Relaxed surfaces of NiGeAs (Pmn21)

Miller indices refer to the conventional cell with roughly a = 3.0 Å, b = 5.4 Å, c = 6.0 Å. A slab's termination, or an adsorbate's site, needn't be the most stable one. Unless it was free, the lattice is the bulk crystal's, which may come from another functional.

A (110) slab with C added as an adsorbate (8 As, 1 C, 8 Ge and 8 Ni atoms), relaxed in RPBE with the first 12 atoms held:
25
Lattice="6.0536 0 0 0 6.1724 0 0 0 22.8784" pbc="T T F"
As 3.84 1.48 5.811
Ge 5.059 4.642 6.078
Ni 2.977 3.617 6.432
Ni 5.97 0.61 6.491
As 0.749 2.802 6.625
Ge 2.172 5.86 6.58
As 3.861 2.59 8.345
Ge 5.302 5.812 8.581
Ni 0.033 1.899 8.894
Ni 3.109 4.853 8.904
Ge 2.203 0.896 9.26
As 0.906 4.056 9.334
Ge 5.172 1.157 11.059
As 3.865 4.219 11.091
Ni 6.049 3.352 11.395
Ni 3.028 0.228 11.578
Ge 2.174 2.518 11.976
As 0.806 5.582 12.002
Ni 1.014 3.84 13.811
As 4.027 5.724 13.776
Ge 5.104 2.558 13.886
C 0.051 5.618 13.858
Ni 2.893 1.651 14.031
As 0.777 0.942 14.937
Ge 3.027 3.79 15.174

A (110) slab (8 As, 8 Ge and 8 Ni atoms), relaxed in RPBE with the first 12 atoms held:
24
Lattice="6.0536 0 0 0 6.1724 0 0 0 22.8784" pbc="T T F"
As 3.84 1.48 5.811
Ge 5.059 4.642 6.078
Ni 2.977 3.617 6.432
Ni 5.97 0.61 6.491
As 0.749 2.802 6.625
Ge 2.172 5.86 6.58
As 3.861 2.59 8.345
Ge 5.302 5.812 8.581
Ni 0.033 1.899 8.894
Ni 3.109 4.853 8.904
Ge 2.203 0.896 9.26
As 0.906 4.056 9.334
As 3.907 4.196 11.042
Ge 5.167 1.117 11.174
Ni 0.041 3.322 11.422
Ni 2.986 0.177 11.5
Ge 2.251 2.464 11.843
As 0.811 5.498 12.107
Ge 5.3 2.581 13.688
Ni 1.321 3.818 13.75
As 2.966 5.56 13.806
Ni 3.13 1.665 13.912
As 1.174 1.911 15.302
Ge 3.105 3.528 15.559

A (110) slab with CH3 added as an adsorbate (8 As, 1 C, 8 Ge, 3 H and 8 Ni atoms), relaxed in RPBE with the first 12 atoms held:
28
Lattice="6.0536 0 0 0 6.1724 0 0 0 22.8784" pbc="T T F"
As 3.84 1.48 5.811
Ge 5.059 4.642 6.078
Ni 2.977 3.617 6.432
Ni 5.97 0.61 6.491
As 0.749 2.802 6.625
Ge 2.172 5.86 6.58
As 3.861 2.59 8.345
Ge 5.302 5.812 8.581
Ni 0.033 1.899 8.894
Ni 3.109 4.853 8.904
Ge 2.203 0.896 9.26
As 0.906 4.056 9.334
Ge 5.219 1.105 11.102
As 3.907 4.114 11.095
Ni 3.063 0.111 11.441
Ni 0.068 3.312 11.448
Ge 2.231 2.365 11.908
As 0.853 5.576 11.951
As 3.898 5.34 13.717
Ge 5.34 2.303 13.782
Ni 3.076 1.377 13.852
Ni 0.111 4.53 13.886
As 0.959 0.49 14.49
Ge 2.241 3.576 14.611
C 2.596 3.604 16.604
H 3.647 3.362 16.804
H 2.359 4.604 16.989
H 1.949 2.859 17.083

A (110) slab with CH3 added as an adsorbate (8 As, 1 C, 8 Ge, 3 H and 8 Ni atoms), relaxed in RPBE with the first 12 atoms held:
28
Lattice="6.0536 0 0 0 6.1724 0 0 0 22.8784" pbc="T T F"
As 3.84 1.48 5.811
Ge 5.059 4.642 6.078
Ni 2.977 3.617 6.432
Ni 5.97 0.61 6.491
As 0.749 2.802 6.625
Ge 2.172 5.86 6.58
As 3.861 2.59 8.345
Ge 5.302 5.812 8.581
Ni 0.033 1.899 8.894
Ni 3.109 4.853 8.904
Ge 2.203 0.896 9.26
As 0.906 4.056 9.334
As 3.884 4.157 11.039
Ge 5.219 1.118 11.137
Ni 3.046 0.157 11.547
Ni 0.043 3.33 11.495
Ge 2.244 2.404 11.85
As 0.839 5.536 11.903
Ge 5.17 2.539 13.819
As 3.812 5.589 13.843
Ni 6.045 4.784 13.939
Ni 2.951 1.595 13.986
Ge 2.076 3.775 14.331
As 0.795 0.776 14.688
C 0.521 0.803 16.683
H 5.544 0.503 16.907
H 1.226 0.098 17.139
H 0.711 1.818 17.051

A (110) slab (8 As, 8 Ge and 8 Ni atoms), relaxed in RPBE with the first 12 atoms held:
24
Lattice="6.0536 0 0 0 6.1724 0 0 0 22.8784" pbc="T T F"
As 3.84 1.48 5.811
Ge 5.059 4.642 6.078
Ni 2.977 3.617 6.432
Ni 5.97 0.61 6.491
As 0.749 2.802 6.625
Ge 2.172 5.86 6.58
As 3.861 2.59 8.345
Ge 5.302 5.812 8.581
Ni 0.033 1.899 8.894
Ni 3.109 4.853 8.904
Ge 2.203 0.896 9.26
As 0.906 4.056 9.334
As 3.931 4.126 11.049
Ge 5.23 1.113 11.116
Ni 3.06 0.113 11.48
Ni 0.081 3.327 11.474
Ge 2.274 2.37 11.798
As 0.833 5.592 12.027
As 3.775 5.369 13.748
Ge 5.199 2.314 13.789
Ni 2.946 1.391 13.885
Ni 6.003 4.558 13.937
Ge 2.031 3.531 14.293
As 0.814 0.522 14.562

A (110) slab (10 As, 10 Ge and 10 Ni atoms), relaxed in r2SCAN:
30
Lattice="5.9457 0 0 0 6.0579 0 0 0 25.3579" pbc="T T F"
As 3.764 1.412 7.08
Ge 4.99 4.511 7.293
Ni 2.935 3.517 7.648
Ni 5.872 0.566 7.689
As 0.743 2.712 7.82
Ge 2.124 5.728 7.827
As 3.772 2.484 9.555
Ge 5.176 5.686 9.723
Ni 3.023 4.715 9.974
Ni 0.025 1.805 10.135
As 0.851 3.959 10.419
Ge 2.191 0.84 10.58
As 3.773 4.172 12.152
Ge 5.16 1.091 12.288
Ni 0.019 3.311 12.538
Ni 2.992 0.256 12.82
Ge 2.188 2.476 13.07
As 0.8 5.453 13.206
Ge 5.164 2.727 14.778
As 3.824 5.666 14.939
Ni 2.997 1.762 15.223
Ni 0.05 4.91 15.384
Ge 2.203 3.939 15.635
As 0.8 1.083 15.803
As 3.716 0.856 17.538
Ge 5.097 3.897 17.531
Ni 5.908 0.051 17.71
Ni 2.899 3.001 17.669
Ge 2.017 5.114 18.065
As 0.791 2.156 18.278

A (100) slab (20 As, 20 Ge and 20 Ni atoms), relaxed in r2SCAN:
60
Lattice="5.9457 0 0 0 10.5314 0 0 0 28.9554" pbc="T T F"
As 3.72 10.141 7.178
Ge 1.99 8.296 7.414
Ni 5.819 9.221 7.354
As 0.76 0.55 8.309
Ge 5.052 7.335 8.358
Ni 2.942 1.254 8.642
As 0.821 5.553 8.571
Ni 2.873 6.579 8.736
Ge 4.984 2.283 8.776
Ni 0.051 9.325 9.922
As 3.814 10.119 9.937
Ge 2.136 2.981 9.975
As 3.743 4.864 9.966
Ni 5.929 3.969 10.069
Ge 2.156 8.281 10.136
As 0.815 5.682 11.439
Ge 5.184 7.618 11.431
As 0.823 0.331 11.484
Ni 3.013 1.237 11.452
Ni 3.009 6.576 11.538
Ge 5.174 2.236 11.567
Ge 2.218 2.953 12.93
As 3.804 4.882 12.932
Ni 0.041 3.986 12.968
Ge 2.188 8.295 13.036
As 3.788 10.186 13.029
Ni 0.029 9.284 13.058
As 0.82 5.661 14.438
Ni 3.004 6.545 14.407
Ge 5.164 7.549 14.447
As 0.82 0.396 14.518
Ni 3.004 1.279 14.549
Ge 5.164 2.284 14.509
Ge 2.188 3.029 15.919
Ni 0.029 4.018 15.898
As 3.788 4.92 15.926
Ge 2.218 8.218 16.025
Ni 0.041 9.252 15.988
As 3.804 10.148 16.024
Ni 3.009 1.311 17.418
Ge 5.174 7.502 17.389
As 0.815 0.416 17.517
Ge 5.184 2.353 17.524
As 0.823 5.597 17.471
Ni 3.013 6.503 17.504
Ge 2.156 3.016 18.819
Ni 5.929 9.234 18.886
Ni 0.051 4.059 19.033
As 3.814 4.853 19.018
Ge 2.136 8.247 18.98
As 3.743 10.13 18.989
Ni 2.873 1.313 20.22
Ge 4.984 7.548 20.179
Ni 2.942 6.52 20.314
As 0.821 0.288 20.385
Ge 5.052 2.07 20.597
As 0.76 5.816 20.647
Ge 1.99 3.031 21.542
Ni 5.819 3.955 21.602
As 3.72 4.875 21.777
